Relaxed structures from a DFT study of interstitial C at the Σ3 (111)[1-10] symmetric tilt grain boundary in CsCl-type RhAl

They can include metastable forms and reference structures, such as a clean host or a free molecule. Learned potentials proposed many of the starting structures, and made any amorphous part.

A periodic cell (Al56CRh56), relaxed in r2SCAN with the first 20 atoms held:
113
Lattice="8.4246 0 0 4.2123 7.2959 0 0 0 24.8671" pbc="T T T"
Rh 2.106 1.216 0
Rh 6.318 1.216 0
Rh 4.212 4.864 0
Rh 8.425 4.864 0
Al 0 0 1.223
Al 4.212 0 1.223
Al 2.106 3.648 1.223
Al 6.318 3.648 1.223
Rh 4.212 2.432 1.934
Rh 8.425 2.432 1.934
Rh 6.318 6.08 1.934
Rh 10.531 6.08 1.934
Rh 4.212 2.432 22.933
Rh 8.425 2.432 22.933
Rh 6.318 6.08 22.933
Rh 10.531 6.08 22.933
Al 0 0 23.644
Al 4.212 0 23.644
Al 2.106 3.648 23.644
Al 6.318 3.648 23.644
Al 2.106 1.215 2.705
Al 6.318 1.216 2.705
Al 4.213 4.863 2.705
Al 8.424 4.863 2.705
Rh 2.107 3.647 3.672
Rh 6.318 3.647 3.672
Rh 4.212 7.294 3.673
Rh 8.426 7.294 3.673
Al 4.212 2.429 4.471
Al 8.424 2.43 4.473
Al 6.319 6.078 4.471
Al 10.531 6.078 4.469
Rh 2.107 1.213 5.349
Rh 6.319 1.213 5.349
Rh 8.425 4.862 5.348
Rh 4.213 4.861 5.351
Al 2.105 3.643 6.204
Al 6.318 3.644 6.205
Al 4.213 7.294 6.205
Al 8.424 7.293 6.208
Rh 4.212 2.424 7.06
Rh 8.423 2.428 7.061
Rh 6.322 6.078 7.06
Rh 10.53 6.076 7.06
Al 2.109 1.21 7.941
Al 6.317 1.215 7.932
Al 4.208 4.861 7.932
Al 8.42 4.858 7.93
Rh 0.019 0.013 8.739
Rh 2.099 3.617 8.738
Rh 6.311 3.647 8.737
Rh 4.198 0.003 8.758
Al 4.194 2.439 9.695
Al 8.418 2.429 9.717
Al 6.298 6.083 9.695
Al 10.53 6.075 9.665
Rh 6.3 1.235 10.453
Rh 4.182 4.875 10.454
Rh 8.393 4.861 10.45
Rh 2.107 1.213 10.632
Al 8.33 0.01 11.197
Al 6.277 3.665 11.201
Al 10.467 3.718 11.197
Al 8.558 7.211 11.197
C 3.006 0.687 12.434
Rh 8.335 2.479 12.433
Rh 4.023 2.638 12.434
Rh 6.041 6.119 12.434
Rh 10.52 6.084 12.434
Al 8.329 0.011 13.67
Al 6.277 3.666 13.666
Al 10.467 3.718 13.67
Al 8.559 7.211 13.67
Rh 2.106 1.213 14.234
Rh 6.299 1.237 14.414
Rh 4.181 4.876 14.413
Rh 8.393 4.862 14.416
Al 4.193 2.44 15.172
Al 8.418 2.43 15.151
Al 6.297 6.084 15.172
Al 10.53 6.075 15.202
Rh 0.019 0.014 16.128
Rh 4.198 0.004 16.109
Rh 2.099 3.617 16.129
Rh 6.31 3.648 16.13
Al 2.109 1.21 16.925
Al 6.317 1.216 16.936
Al 4.207 4.862 16.935
Al 8.42 4.858 16.937
Rh 4.212 2.424 17.807
Rh 8.423 2.429 17.805
Rh 6.321 6.078 17.807
Rh 10.53 6.077 17.807
Al 2.105 3.643 18.663
Al 6.318 3.645 18.662
Al 4.213 7.295 18.662
Al 8.423 7.294 18.659
Rh 2.107 1.214 19.518
Rh 6.319 1.213 19.517
Rh 4.213 4.862 19.516
Rh 8.425 4.862 19.518
Al 4.212 2.43 20.396
Al 8.424 2.431 20.394
Al 6.319 6.078 20.396
Al 10.531 6.078 20.398
Rh 2.107 3.647 21.195
Rh 6.318 3.647 21.195
Rh 4.212 7.295 21.195
Rh 8.425 7.294 21.194
Al 2.106 1.215 22.161
Al 6.319 1.216 22.162
Al 4.213 4.864 22.162
Al 8.425 4.864 22.162

A periodic cell (Al56CRh56), relaxed in r2SCAN with the first 20 atoms held:
113
Lattice="8.4246 0 0 4.2123 7.2959 0 0 0 24.8671" pbc="T T T"
Rh 2.106 1.216 0
Rh 6.318 1.216 0
Rh 4.212 4.864 0
Rh 8.425 4.864 0
Al 0 0 1.223
Al 4.212 0 1.223
Al 2.106 3.648 1.223
Al 6.318 3.648 1.223
Rh 4.212 2.432 1.934
Rh 8.425 2.432 1.934
Rh 6.318 6.08 1.934
Rh 10.531 6.08 1.934
Rh 4.212 2.432 22.933
Rh 8.425 2.432 22.933
Rh 6.318 6.08 22.933
Rh 10.531 6.08 22.933
Al 0 0 23.644
Al 4.212 0 23.644
Al 2.106 3.648 23.644
Al 6.318 3.648 23.644
Al 2.09 1.224 2.706
Al 6.302 1.226 2.701
Al 4.196 4.873 2.707
Al 8.407 4.873 2.706
Rh 4.175 0.02 3.672
Rh 8.387 0.021 3.673
Rh 6.282 3.669 3.672
Rh 10.495 3.668 3.673
Al 4.161 2.461 4.475
Al 8.376 2.46 4.47
Al 6.268 6.107 4.471
Al 10.482 6.106 4.47
Rh 2.041 1.251 5.349
Rh 6.252 1.252 5.34
Rh 8.36 4.901 5.35
Rh 4.148 4.902 5.351
Al 4.129 0.044 6.208
Al 8.342 0.046 6.214
Al 6.237 3.695 6.208
Al 10.455 3.689 6.207
Rh 4.118 2.484 7.066
Rh 8.333 2.485 7.056
Rh 6.215 6.137 7.057
Rh 10.437 6.129 7.057
Al 1.994 1.272 7.946
Al 6.205 1.279 7.887
Al 4.105 4.928 7.949
Al 8.321 4.921 7.932
Rh 4.073 0.053 8.743
Rh 6.2 3.737 8.743
Rh 10.428 3.704 8.745
Rh 8.28 0.08 8.752
Al 4.007 2.548 9.73
Al 8.29 2.526 9.68
Al 6.244 6.12 9.685
Al 10.38 6.145 9.682
Rh 6.062 1.361 10.358
Rh 1.869 1.219 10.484
Rh 8.334 4.912 10.476
Rh 4.091 5.065 10.488
Al 4.096 0.065 11.227
Al 6.201 3.712 11.227
Al 10.444 3.696 11.212
Al 7.866 0.321 11.289
C 5.293 6.674 11.525
Rh 8.409 2.568 12.419
Rh 10.401 6.027 12.419
Rh 4.215 2.431 12.462
Rh 6.666 5.875 12.701
Al 4.503 7.119 13.514
Al 6.425 3.541 13.698
Al 2.209 3.584 13.67
Al 8.565 7.25 13.698
Rh 6.479 1.118 14.336
Rh 2.224 1.147 14.406
Rh 4.328 4.787 14.408
Rh 8.562 4.779 14.479
Al 8.545 2.353 15.145
Al 10.655 6.008 15.145
Al 4.334 2.357 15.161
Al 6.443 6.003 15.236
Rh 2.22 3.578 16.145
Rh 6.416 3.568 16.145
Rh 4.317 7.231 16.082
Rh 8.538 7.245 16.145
Al 2.197 1.162 16.932
Al 6.419 1.154 16.911
Al 4.302 4.806 16.933
Al 8.528 4.8 16.955
Rh 4.297 2.38 17.814
Rh 8.504 2.373 17.806
Rh 6.399 6.03 17.814
Rh 10.618 6.036 17.805
Al 4.281 7.254 18.642
Al 2.178 3.604 18.662
Al 6.386 3.601 18.668
Al 8.497 7.258 18.668
Rh 2.16 1.179 19.52
Rh 6.378 1.18 19.518
Rh 4.269 4.833 19.52
Rh 8.482 4.83 19.521
Al 4.256 2.406 20.393
Al 8.468 2.404 20.394
Al 6.36 6.055 20.4
Al 10.575 6.055 20.393
Rh 2.138 3.629 21.195
Rh 6.351 3.629 21.197
Rh 4.244 7.277 21.193
Rh 8.457 7.276 21.197
Al 2.12 1.208 22.161
Al 6.334 1.207 22.16
Al 4.226 4.856 22.161
Al 8.439 4.855 22.164

A slab (Al56CRh56), relaxed in r2SCAN with the first 20 atoms held:
113
Lattice="8.4246 0 0 4.2123 7.2959 0 0 0 36.31" pbc="T T F"
Rh 4.208 2.438 16.63
Rh 8.42 2.438 16.63
Rh 6.314 6.086 16.63
Rh 10.526 6.086 16.63
Al 4.208 0.006 17.323
Al 8.421 0.006 17.323
Al 6.314 3.654 17.323
Al 10.527 3.654 17.323
Rh 2.102 1.222 18.542
Rh 6.314 1.222 18.542
Rh 4.208 4.87 18.542
Rh 8.42 4.87 18.542
Al 4.208 0.006 19.759
Al 8.421 0.006 19.759
Al 6.314 3.654 19.759
Al 10.527 3.654 19.759
Rh 4.208 2.438 20.448
Rh 8.42 2.438 20.448
Rh 6.314 6.086 20.448
Rh 10.526 6.086 20.448
C 2.102 1.677 6.159
Rh 6.314 7.023 6.152
Rh 3.97 2.217 6.467
Rh 8.659 2.217 6.467
Rh 10.527 6.047 6.454
Al 6.314 3.58 7.092
Al 10.527 3.736 7.114
Al 8.546 7.189 7.191
Al 12.508 7.189 7.191
Rh 6.314 1.25 8.05
Rh 4.275 4.807 8.002
Rh 8.354 4.807 8.002
Rh 2.102 1.267 8.258
Al 6.314 6.077 8.74
Al 4.232 2.435 8.919
Al 8.397 2.435 8.919
Al 10.527 6.062 8.871
Rh 6.314 3.659 9.783
Rh 10.527 3.665 9.801
Rh 4.226 7.283 9.782
Rh 8.402 7.283 9.782
Al 6.314 1.209 10.576
Al 4.214 4.868 10.566
Al 8.414 4.868 10.566
Al 2.102 1.223 10.708
Rh 4.219 2.437 11.503
Rh 8.409 2.437 11.503
Rh 6.314 6.077 11.487
Rh 10.527 6.086 11.478
Al 6.314 3.656 12.319
Al 10.526 3.659 12.323
Al 8.424 7.293 12.321
Al 12.629 7.293 12.321
Rh 2.102 1.222 13.22
Rh 6.314 1.216 13.195
Rh 4.206 4.869 13.191
Rh 8.423 4.869 13.191
Al 4.212 2.438 14.081
Al 8.417 2.438 14.081
Al 6.314 6.081 14.068
Al 10.526 6.085 14.073
Rh 4.207 0.004 14.876
Rh 8.421 0.004 14.876
Rh 6.314 3.653 14.874
Rh 10.526 3.654 14.876
Al 2.102 1.221 15.85
Al 6.314 1.22 15.835
Al 4.207 4.87 15.835
Al 8.421 4.87 15.835
Al 2.102 1.222 21.248
Al 6.314 1.222 21.247
Al 4.208 4.87 21.247
Al 8.42 4.87 21.247
Rh 4.208 0.005 22.202
Rh 8.42 0.005 22.202
Rh 6.314 3.654 22.202
Rh 10.526 3.654 22.202
Al 4.208 2.438 23.013
Al 8.42 2.438 23.013
Al 6.314 6.085 23.013
Al 10.526 6.086 23.013
Rh 2.102 1.222 23.878
Rh 6.314 1.222 23.878
Rh 4.208 4.87 23.878
Rh 8.42 4.87 23.878
Al 4.208 0.006 24.754
Al 8.42 0.006 24.754
Al 6.314 3.654 24.754
Al 10.526 3.654 24.754
Rh 4.208 2.438 25.588
Rh 8.42 2.438 25.588
Rh 6.314 6.086 25.588
Rh 10.526 6.086 25.588
Al 2.102 1.222 26.476
Al 6.314 1.222 26.476
Al 4.208 4.87 26.476
Al 8.42 4.87 26.476
Rh 4.208 0.007 27.26
Rh 8.42 0.007 27.26
Rh 6.314 3.655 27.26
Rh 10.526 3.655 27.26
Al 4.208 2.439 28.317
Al 8.42 2.439 28.317
Al 6.314 6.087 28.317
Al 10.526 6.087 28.317
Rh 2.102 1.223 28.96
Rh 6.314 1.223 28.96
Rh 4.208 4.871 28.96
Rh 8.42 4.871 28.96
Al 4.208 0.006 29.819
Al 8.42 0.006 29.819
Al 6.314 3.654 29.819
Al 10.526 3.654 29.819

A slab (Al56CRh56), relaxed in r2SCAN with the first 20 atoms held:
113
Lattice="8.4246 0 0 4.2123 7.2959 0 0 0 36.31" pbc="T T F"
Rh 4.208 2.438 16.63
Rh 8.42 2.438 16.63
Rh 6.314 6.086 16.63
Rh 10.526 6.086 16.63
Al 4.208 0.006 17.323
Al 8.421 0.006 17.323
Al 6.314 3.654 17.323
Al 10.527 3.654 17.323
Rh 2.102 1.222 18.542
Rh 6.314 1.222 18.542
Rh 4.208 4.87 18.542
Rh 8.42 4.87 18.542
Al 4.208 0.006 19.759
Al 8.421 0.006 19.759
Al 6.314 3.654 19.759
Al 10.527 3.654 19.759
Rh 4.208 2.438 20.448
Rh 8.42 2.438 20.448
Rh 6.314 6.086 20.448
Rh 10.526 6.086 20.448
C 2.803 0.814 6.195
Rh 3.963 2.275 6.452
Rh 8.405 2.444 6.486
Rh 10.613 6.034 6.458
Rh 6.331 6.374 6.452
Al 6.312 3.651 7.08
Al 8.335 0.022 7.15
Al 10.466 3.716 7.151
Al 8.635 7.175 7.181
Rh 4.269 4.832 8.027
Rh 2.04 1.254 8.121
Rh 6.289 1.258 8.066
Rh 8.374 4.87 8.066
Al 4.207 2.447 8.906
Al 8.384 2.456 8.892
Al 6.303 6.077 8.907
Al 10.55 6.07 8.871
Rh 4.202 0.008 9.784
Rh 8.427 0.017 9.786
Rh 10.519 3.639 9.786
Rh 6.308 3.655 9.801
Al 2.109 1.215 10.65
Al 6.31 1.219 10.588
Al 4.205 4.87 10.572
Al 8.419 4.871 10.588
Rh 4.208 2.437 11.502
Rh 8.418 2.438 11.5
Rh 6.314 6.083 11.502
Rh 10.533 6.08 11.48
Al 4.212 0.002 12.32
Al 8.418 0.002 12.322
Al 6.316 3.651 12.322
Al 10.527 3.655 12.322
Rh 2.101 1.222 13.21
Rh 6.315 1.216 13.195
Rh 4.21 4.868 13.193
Rh 8.425 4.872 13.195
Al 4.21 2.438 14.079
Al 8.42 2.437 14.078
Al 6.315 6.083 14.079
Al 10.529 6.083 14.073
Rh 4.209 0.005 14.875
Rh 8.42 0.004 14.876
Rh 6.316 3.652 14.875
Rh 10.527 3.654 14.876
Al 2.102 1.222 15.844
Al 6.315 1.221 15.837
Al 4.208 4.87 15.835
Al 8.421 4.87 15.837
Al 2.102 1.222 21.248
Al 6.314 1.222 21.248
Al 4.208 4.87 21.247
Al 8.42 4.87 21.247
Rh 4.208 0.006 22.202
Rh 8.42 0.006 22.202
Rh 6.314 3.654 22.202
Rh 10.526 3.654 22.202
Al 4.208 2.438 23.013
Al 8.42 2.438 23.013
Al 6.314 6.086 23.013
Al 10.526 6.086 23.013
Rh 2.102 1.222 23.878
Rh 6.314 1.222 23.878
Rh 4.208 4.87 23.878
Rh 8.42 4.87 23.878
Al 4.208 0.006 24.754
Al 8.42 0.006 24.754
Al 6.314 3.654 24.754
Al 10.526 3.654 24.754
Rh 4.208 2.438 25.588
Rh 8.42 2.438 25.588
Rh 6.314 6.087 25.588
Rh 10.526 6.087 25.588
Al 2.102 1.223 26.476
Al 6.314 1.223 26.476
Al 4.208 4.871 26.476
Al 8.42 4.871 26.476
Rh 4.208 0.007 27.26
Rh 8.42 0.007 27.26
Rh 6.314 3.655 27.26
Rh 10.526 3.655 27.26
Al 4.208 2.439 28.317
Al 8.42 2.439 28.317
Al 6.314 6.087 28.317
Al 10.526 6.087 28.317
Rh 2.101 1.224 28.96
Rh 6.314 1.224 28.961
Rh 4.208 4.872 28.961
Rh 8.42 4.872 28.961
Al 4.208 0.007 29.819
Al 8.42 0.007 29.819
Al 6.314 3.655 29.819
Al 10.526 3.655 29.819
